Relaxed structures: Cmc21 WP2(111) on Fm-3m Cu(111)

2 cells of WP2(111) on 12 of Cu(111), with [11-2] along [01-1]; the film is strained by −0.1% and −1.9% in the plane and +0.4% along its normal. The learned potential PET-MAD placed the film on the substrate, for up to three pairs of terminations. DFT then relaxed up to 6 Å on each side of the interface, with the rest of the substrate held and the rest of the film rigid, and the same atoms of each slab alone.

The interface (72 Cu, 40 P and 20 W atoms), relaxed in r2SCAN+rVV10:
132
Lattice="-3.7859 -6.5574 0 7.5718 -4.3716 0 0 0 38.4" pbc="T T F"
Cu 1.262 -8.019 7.455
Cu 3.787 -8.019 7.455
Cu -2.523 -5.834 7.455
Cu 0.001 -5.834 7.455
Cu 2.524 -5.834 7.455
Cu 5.048 -5.834 7.455
Cu -1.261 -3.648 7.455
Cu 1.262 -3.648 7.455
Cu 3.786 -3.648 7.455
Cu 6.31 -3.648 7.455
Cu 0.001 -1.462 7.455
Cu 2.525 -1.462 7.455
Cu 3.786 -9.477 9.483
Cu 0 -7.291 9.483
Cu 2.524 -7.291 9.483
Cu 5.048 -7.291 9.483
Cu -1.262 -5.106 9.483
Cu 1.262 -5.106 9.483
Cu 3.786 -5.106 9.483
Cu 6.31 -5.106 9.483
Cu 0 -2.92 9.483
Cu 2.524 -2.92 9.483
Cu 5.048 -2.92 9.483
Cu 1.262 -0.734 9.483
Cu 0.005 -8.741 11.515
Cu 2.529 -8.741 11.515
Cu -3.781 -6.555 11.515
Cu -1.257 -6.555 11.515
Cu 1.267 -6.555 11.515
Cu 3.791 -6.555 11.515
Cu -2.519 -4.369 11.515
Cu 0.005 -4.369 11.515
Cu 2.529 -4.369 11.515
Cu 5.053 -4.369 11.515
Cu -1.257 -2.184 11.515
Cu 1.267 -2.184 11.515
Cu 2.547 -10.197 13.546
Cu -1.262 -8.012 13.54
Cu 1.261 -8.009 13.547
Cu 3.774 -8.018 13.543
Cu 1.273 -3.634 13.546
Cu -2.5 -5.82 13.579
Cu 0.008 -5.807 13.572
Cu 2.535 -5.819 13.595
Cu 5.05 -5.82 13.564
Cu 3.798 -3.651 13.566
Cu -1.263 -3.638 13.576
Cu 0.014 -1.447 13.569
Cu 1.283 -9.479 15.579
Cu 3.794 -9.476 15.622
Cu -2.525 -7.265 15.622
Cu -0.041 -7.26 15.55
Cu 2.481 -7.285 15.596
Cu 4.962 -7.288 15.569
Cu 6.287 -5.054 15.591
Cu 1.255 -5.016 15.631
Cu -0.006 -2.9 15.594
Cu 2.519 -2.901 15.589
Cu -1.245 -5.068 15.694
Cu 3.776 -5.074 15.694
Cu 6.221 -6.538 17.45
Cu 0.087 -8.751 17.535
Cu 1.177 -6.454 17.515
Cu 2.551 -8.788 17.644
Cu 1.269 -2.188 17.629
Cu 3.607 -6.552 17.704
Cu -1.272 -6.526 17.736
Cu -2.547 -4.43 17.724
Cu -0.025 -0.065 17.715
Cu 5.019 -4.362 17.847
Cu 2.509 -4.333 17.819
Cu -0.053 -4.309 17.934
P 5.091 -7.073 19.337
P -0.698 -8.121 19.465
W 1.558 -7.583 19.758
W -0.285 -2.087 19.773
P 3.331 -9.219 20.017
P 1.444 -3.775 19.997
P 3.413 -6.073 20.316
P -2.305 -7.112 20.423
W -1.859 -4.706 20.489
W 3.796 -3.618 20.481
P 0.45 -5.588 20.637
P 6.106 -4.48 20.59
P 1.057 -8.441 21.918
P -0.833 -2.975 21.918
W 3.403 -7.831 22.221
W 1.507 -2.366 22.243
P -2.508 -5.169 22.791
P 3.174 -4.083 22.783
P -0.467 -7.473 23.063
P 5.21 -6.378 23.052
W -0.078 -5.018 23.07
W 5.598 -3.921 23.062
P 2.203 -5.921 23.296
P 0.307 -0.455 23.303
P 2.827 -8.721 24.466
P 0.933 -3.258 24.47
W 5.177 -8.114 24.852
W 3.284 -2.65 24.852
P -0.726 -5.464 25.431
P 4.952 -4.371 25.431
W 3.589 -10.773 25.675
P 1.305 -7.782 25.663
W 1.696 -5.309 25.675
P -0.588 -2.317 25.663
P -1.733 -7.311 25.912
P 3.946 -6.218 25.912
P 4.583 -9.018 27.092
P 2.69 -3.553 27.092
W -0.647 -4.034 27.446
W 5.032 -2.941 27.446
P 1.005 -5.762 28.02
P 6.684 -4.669 28.02
P 3.073 -8.042 28.269
W -2.25 -6.673 28.28
W 3.429 -5.58 28.28
P 1.18 -2.577 28.269
P 0.027 -7.624 28.471
P 5.706 -6.531 28.471
P -1.215 -4.896 29.837
P 4.464 -3.804 29.837
W 3.005 -9.723 29.989
W 1.112 -4.258 29.989
W -0.437 -7.032 30.647
W 5.242 -5.939 30.647
P -2.907 -7.044 30.733
P 2.772 -5.951 30.733
P 4.755 -8.248 30.87
P 2.862 -2.783 30.87
P 1.797 -7.883 31.059
P -0.096 -2.419 31.059

The strained slab of Cmc21 WP2(111) alone (40 P and 20 W atoms), relaxed in r2SCAN+rVV10:
60
Lattice="-3.7859 -6.5574 0 7.5718 -4.3716 0 0 0 25.6" pbc="T T F"
P -0.6 -8.248 6.814
P 5.078 -7.155 6.814
W 1.49 -7.591 7.545
W -0.403 -2.127 7.545
P 3.282 -9.172 7.812
P -2.294 -7.182 7.825
P 3.385 -6.089 7.825
P 1.389 -3.707 7.812
W -1.924 -4.665 8.192
W 3.755 -3.572 8.193
P 0.398 -5.577 8.313
P 6.076 -4.484 8.313
P 0.991 -8.376 9.626
P -0.902 -2.911 9.626
W 3.362 -7.793 9.928
W 1.469 -2.329 9.928
P -2.556 -5.138 10.484
P 3.123 -4.045 10.484
P -0.536 -7.428 10.771
P 5.143 -6.335 10.771
W -0.119 -4.969 10.763
W 5.559 -3.876 10.763
P 2.154 -5.888 10.992
P 0.261 -0.423 10.992
P 2.78 -8.689 12.17
P 0.887 -3.225 12.17
W 5.128 -8.079 12.546
W 3.235 -2.615 12.546
P -0.776 -5.429 13.125
P 4.903 -4.336 13.125
W 3.54 -10.739 13.369
P 1.256 -7.747 13.357
W 1.647 -5.274 13.369
P -0.637 -2.282 13.357
P -1.782 -7.277 13.606
P 3.897 -6.184 13.606
P 4.533 -8.983 14.786
P 2.64 -3.518 14.786
W -0.696 -3.999 15.14
W 4.983 -2.906 15.14
P 0.956 -5.727 15.714
P 6.635 -4.635 15.714
P 3.023 -8.007 15.963
W -2.299 -6.639 15.974
W 3.38 -5.546 15.974
P 1.13 -2.543 15.963
P -0.023 -7.589 16.164
P 5.656 -6.496 16.164
P -1.264 -4.862 17.531
P 4.415 -3.769 17.531
W 2.956 -9.688 17.683
W 1.063 -4.224 17.683
W -0.486 -6.997 18.341
W 5.193 -5.904 18.341
P -2.956 -7.009 18.427
P 2.723 -5.916 18.427
P 4.706 -8.213 18.564
P 2.813 -2.748 18.564
P 1.747 -7.849 18.752
P -0.145 -2.384 18.752
